Relaxed point defects in Co4GeC13O13 (P-1)

Each is one defect in a periodic cell, named by the atoms that it adds and removes. Nearby atoms may have rearranged, and its site needn't be the most stable one. Unless it was free, the lattice is the bulk crystal's, which may come from another functional.

B in place of one C atom (BC51Co16Ge4O52, charge -1), loosely relaxed in r2SCAN+rVV10:
124
Lattice="-4.8323 7.9991 -0.0406 -10.8554 -8.0267 -0.0389 -3.8515 1.1639 14.7819" pbc="T T T"
O -8.738 -5.582 0.033
O -7.072 5.668 0.046
C -14.264 -1.28 0.138
O -5.762 2.253 0.101
C -9.789 -5.866 0.404
C -6.404 -1.277 0.438
C -6.839 2.067 0.459
O -13.61 -0.758 0.939
Co -11.44 -6.199 1.017
Co -8.508 1.79 1.024
C -12.326 -4.674 1.235
C -9.403 3.302 1.276
O -12.842 -3.66 1.4
O -5.916 -0.899 1.404
O -9.956 4.294 1.454
C -8.972 0.311 1.871
C -1.012 0.336 1.897
O -7.854 -3.362 2.184
O -4.755 4.59 2.234
O -9.277 -0.656 2.419
O -6.14 7.372 2.418
O -3.905 1.415 2.61
O -11.727 1.486 2.605
C -8.589 -3.628 3.033
C -5.541 4.356 3.042
Ge -10.671 -5.733 3.158
Ge -7.697 2.277 3.156
C -12.599 1.504 3.363
C -4.777 1.465 3.365
O -8.646 6.111 3.612
O -11.688 -1.927 3.683
C -10.93 -2.758 3.928
C -7.905 5.271 3.876
Co -9.738 -3.994 4.29
Co -6.742 4.013 4.266
O -14.65 -1.293 4.413
O -6.875 -1.277 4.484
C -14.349 -0.183 4.466
C -6.555 -0.171 4.519
Co -13.887 1.51 4.541
Co -6.059 1.511 4.554
O -13.841 -4.208 4.772
O -10.806 3.88 4.789
C -12.854 -4.765 4.988
C -9.837 3.292 5.004
Co -11.399 -5.67 5.332
Co -8.405 2.339 5.319
C -12.134 -7.249 5.493
C -9.189 0.784 5.483
O -9.745 -0.219 5.613
O -6.632 7.756 5.621
C -9.013 -3.411 5.815
C -6.004 4.585 5.792
C -13.075 1.675 6.115
C -5.201 1.691 6.104
O -12.023 -1.933 6.692
O -9.034 6.196 6.665
O -8.582 -2.965 6.783
O -5.539 5.013 6.751
C -10.866 -5.239 6.977
C -7.833 2.733 6.96
O -12.498 1.695 7.113
O -4.574 1.72 7.07
O -14.882 -0.611 7.614
O -7.128 -0.525 7.616
C -8.671 6.466 7.73
C -11.713 -1.671 7.772
O -10.932 4.104 7.91
O -10.551 -4.956 8.05
O -13.927 -3.934 7.995
O -7.484 2.981 8.029
C -14.316 -0.579 8.619
C -6.487 -0.528 8.579
C -10.482 4.57 8.864
C -13.528 -3.494 8.979
O -9.851 1.314 9.074
O -12.767 -6.6 9.159
C -10.398 0.31 9.226
C -7.312 8.425 9.256
Co -11.173 -1.25 9.412
Co -8.091 6.87 9.355
C -6.667 5.928 9.695
C -9.736 -2.191 9.754
O -5.693 5.344 9.912
O -8.765 -2.772 9.976
Co -5.62 -0.357 10.113
C -5.148 1.332 10.144
O -4.857 2.445 10.149
Co -13.5 -0.387 10.185
C -13.014 1.298 10.238
O -12.696 2.405 10.277
Co -9.733 5.171 10.361
Co -12.85 -2.896 10.519
C -8.55 3.932 10.719
C -11.698 -4.154 10.965
O -7.805 3.088 10.965
O -10.939 -4.971 11.242
C -6.853 -0.342 11.338
C -14.796 -0.343 11.365
Ge -8.807 6.94 11.539
Ge -11.875 -1.151 11.578
C -14.089 -3.221 11.716
C -10.819 4.83 11.671
O -15.662 -0.298 12.124
O -7.704 -0.309 12.122
O -10.225 1.794 12.237
O -13.531 -6.158 12.375
O -14.906 -3.406 12.506
O -11.509 4.562 12.561
B -18.64 0.744 12.804
C -10.542 0.844 12.806
O -9.436 -3.051 13.219
O -13.591 2.09 13.298
C -10.038 -2.09 13.407
O -5.729 2.056 13.38
O -7.033 4.511 13.548
C -7.497 5.568 13.611
Co -10.996 -0.623 13.686
Co -8.235 7.153 13.733
C -12.646 -0.952 14.267
C -13.099 2.466 14.262
C -5.203 2.461 14.311
C -9.869 6.99 14.371
O -13.708 -1.191 14.644

B in place of one C atom (BC51Co16Ge4O52, charge +1), loosely relaxed in r2SCAN+rVV10:
124
Lattice="-4.8323 7.9991 -0.0406 -10.8554 -8.0267 -0.0389 -3.8515 1.1639 14.7819" pbc="T T T"
O -8.735 -5.669 0.039
O -5.788 2.286 0.04
C -14.266 -1.325 0.326
C -9.79 -5.891 0.446
C -6.497 -1.373 0.436
C -6.845 2.045 0.434
Co -11.438 -6.206 1.045
Co -8.492 1.736 1.033
C -12.337 -4.696 1.286
O -13.756 -0.95 1.276
C -9.402 3.24 1.262
O -12.893 -3.7 1.431
O -5.983 -0.984 1.382
O -9.959 4.234 1.411
C -8.937 0.261 1.898
C -1.018 0.347 1.957
O -4.802 4.607 2.105
O -7.834 -3.399 2.151
O -9.236 -0.707 2.446
O -6.139 7.371 2.458
O -11.712 1.456 2.627
O -3.875 1.46 2.674
C -8.559 -3.626 3.019
C -5.539 4.35 2.955
Ge -10.633 -5.7 3.201
Ge -7.676 2.259 3.162
C -12.574 1.506 3.395
C -4.75 1.496 3.427
O -8.625 6.065 3.454
O -11.665 -1.912 3.659
C -7.878 5.243 3.756
C -10.895 -2.725 3.925
Co -6.708 4.012 4.205
Co -9.695 -3.951 4.302
O -14.627 -1.263 4.463
O -6.849 -1.274 4.477
C -14.32 -0.155 4.52
C -6.542 -0.165 4.512
Co -13.861 1.543 4.573
Co -6.06 1.521 4.588
O -13.83 -4.157 4.776
O -10.793 3.95 4.85
C -12.839 -4.702 5
C -9.824 3.352 5.025
Co -11.374 -5.601 5.346
Co -8.388 2.39 5.319
C -12.095 -7.179 5.508
C -9.198 0.841 5.455
O -9.76 -0.159 5.567
O -6.581 7.818 5.636
C -6.001 4.594 5.737
C -8.93 -3.36 5.807
C -13.03 1.762 6.136
C -5.277 1.665 6.173
O -8.666 6.183 6.385
O -8.442 -2.91 6.746
O -12.021 -1.871 6.656
O -5.592 5.028 6.722
C -10.836 -5.158 6.98
C -7.875 2.798 6.969
O -12.43 1.836 7.118
O -4.737 1.624 7.196
C -8.531 6.365 7.511
O -14.913 -0.584 7.553
C -11.704 -1.603 7.73
O -7.547 -0.252 7.835
O -13.975 -3.961 7.919
O -10.524 -4.886 8.058
O -7.575 3.061 8.054
C -14.326 -0.553 8.544
O -10.639 4.789 8.503
C -6.807 -0.403 8.699
B -10.19 5.927 8.794
C -13.544 -3.48 8.871
O -12.863 -6.788 9.085
O -9.92 1.419 9.135
C -10.443 0.397 9.236
Co -8.268 6.68 9.247
C -7.429 8.258 9.172
Co -11.178 -1.186 9.381
C -6.857 5.681 9.596
C -9.724 -2.094 9.728
O -5.894 5.1 9.817
O -8.736 -2.642 9.966
Co -5.731 -0.509 10.111
Co -13.527 -0.383 10.125
C -5.214 1.202 10.238
C -13.066 1.313 10.215
O -4.896 2.3 10.306
O -12.759 2.419 10.287
Co -12.837 -2.883 10.397
Co -9.772 5.061 10.536
C -11.64 -4.107 10.784
C -8.64 3.755 10.87
O -10.89 -4.939 11.049
O -7.894 2.922 11.125
C -14.841 -0.387 11.268
C -6.936 -0.577 11.392
Ge -11.914 -1.141 11.537
Ge -8.841 6.821 11.536
C -13.993 -3.241 11.649
C -10.989 4.596 11.71
O -15.742 -0.38 11.995
O -13.309 -6.2 12.247
O -7.745 -0.559 12.206
O -10.279 1.725 12.305
O -14.742 -3.508 12.487
O -11.746 4.334 12.529
C -18.437 0.827 12.743
C -10.624 0.765 12.846
O -9.641 -3.194 13.263
O -6.581 4.839 13.295
C -10.214 -2.214 13.437
O -13.685 1.989 13.379
O -5.717 2.05 13.411
C -7.122 5.841 13.428
Co -8.035 7.358 13.615
Co -11.11 -0.703 13.683
C -12.77 -1.005 14.264
C -13.143 2.378 14.312
C -9.681 7.056 14.259
C -5.207 2.461 14.356
O -13.836 -1.222 14.64
O -10.726 6.831 14.676

B in place of one C atom (BC51Co16Ge4O52, atomic moments summing to 0.9 μB), loosely relaxed in r2SCAN+rVV10:
124
Lattice="-4.8323 7.9991 -0.0406 -10.8554 -8.0267 -0.0389 -3.8515 1.1639 14.7819" pbc="T T T"
O -8.738 -5.592 0.022
O -5.788 2.255 0.098
O -6.965 5.675 0.06
C -14.156 -1.311 0.163
C -9.783 -5.87 0.41
C -6.419 -1.285 0.445
C -6.862 2.057 0.465
Co -11.431 -6.21 1.023
O -13.511 -0.782 0.955
Co -8.521 1.785 1.029
C -12.31 -4.688 1.248
C -9.418 3.291 1.289
O -12.834 -3.675 1.395
O -5.929 -0.906 1.409
O -9.964 4.288 1.461
C -8.984 0.307 1.881
C -0.999 0.338 1.928
O -7.851 -3.358 2.192
O -4.761 4.59 2.21
O -9.289 -0.66 2.427
O -6.127 7.372 2.446
O -3.895 1.413 2.612
O -11.724 1.493 2.618
C -8.589 -3.622 3.039
C -5.54 4.352 3.027
Ge -10.668 -5.727 3.185
Ge -7.685 2.279 3.164
C -12.593 1.509 3.379
C -4.768 1.466 3.365
O -8.644 6.114 3.626
O -11.691 -1.926 3.674
C -10.933 -2.754 3.927
C -7.9 5.271 3.876
Co -9.735 -3.984 4.302
Co -6.73 4.015 4.26
O -14.652 -1.288 4.431
O -6.867 -1.274 4.486
C -14.348 -0.178 4.486
C -6.547 -0.169 4.514
Co -6.056 1.516 4.548
Co -13.884 1.516 4.555
O -13.839 -4.196 4.785
O -10.803 3.882 4.788
C -12.854 -4.756 5.002
C -9.833 3.293 4.997
Co -11.394 -5.664 5.339
Co -8.4 2.342 5.321
C -12.149 -7.234 5.507
C -9.184 0.785 5.48
O -9.74 -0.217 5.612
O -6.66 7.777 5.641
C -9.012 -3.398 5.825
C -5.999 4.591 5.783
C -13.073 1.679 6.132
C -5.203 1.691 6.099
O -12.02 -1.92 6.689
O -5.554 5.032 6.747
O -9.005 6.191 6.689
O -8.576 -2.946 6.787
C -10.858 -5.227 6.98
C -7.827 2.743 6.953
O -12.496 1.696 7.13
O -4.589 1.709 7.076
O -14.892 -0.59 7.618
O -7.142 -0.523 7.656
C -11.713 -1.656 7.769
C -8.654 6.461 7.754
O -10.957 4.082 7.92
O -13.939 -3.91 7.984
O -7.485 2.998 8.025
O -10.538 -4.944 8.052
C -14.318 -0.554 8.618
C -6.477 -0.514 8.596
C -10.487 4.558 8.853
O -12.78 -6.579 9.05
C -13.538 -3.467 8.967
O -9.857 1.331 9.088
C -10.407 0.327 9.233
C -7.309 8.449 9.191
Co -11.177 -1.234 9.412
Co -8.087 6.877 9.378
C -6.637 5.911 9.63
C -9.733 -2.161 9.76
O -5.675 5.305 9.801
O -8.747 -2.718 9.982
Co -5.546 -0.349 10.105
C -5.11 1.361 10.103
O -4.848 2.478 10.111
Co -13.506 -0.368 10.189
C -13.017 1.318 10.231
O -12.695 2.423 10.267
Co -9.716 5.164 10.351
Co -12.863 -2.877 10.51
C -8.544 3.903 10.703
C -11.716 -4.139 10.951
O -7.805 3.06 10.96
O -10.968 -4.969 11.225
C -6.825 -0.309 11.305
C -14.806 -0.315 11.359
Ge -11.889 -1.142 11.578
C -10.846 4.787 11.629
Ge -8.827 6.877 11.588
C -14.11 -3.193 11.701
O -15.682 -0.27 12.11
O -7.683 -0.279 12.075
O -13.623 -6.136 12.302
O -10.232 1.793 12.256
O -14.937 -3.379 12.482
O -11.556 4.522 12.498
B -18.7 0.773 12.749
C -10.553 0.84 12.819
O -9.456 -3.057 13.224
O -13.615 2.077 13.31
C -10.059 -2.096 13.413
O -5.727 1.993 13.416
O -7.166 4.355 13.635
Co -11.012 -0.627 13.69
C -7.568 5.427 13.705
Co -8.126 7.12 13.704
C -12.658 -0.959 14.275
C -5.202 2.426 14.339
C -13.121 2.452 14.274
C -9.758 6.982 14.411
O -13.72 -1.201 14.651
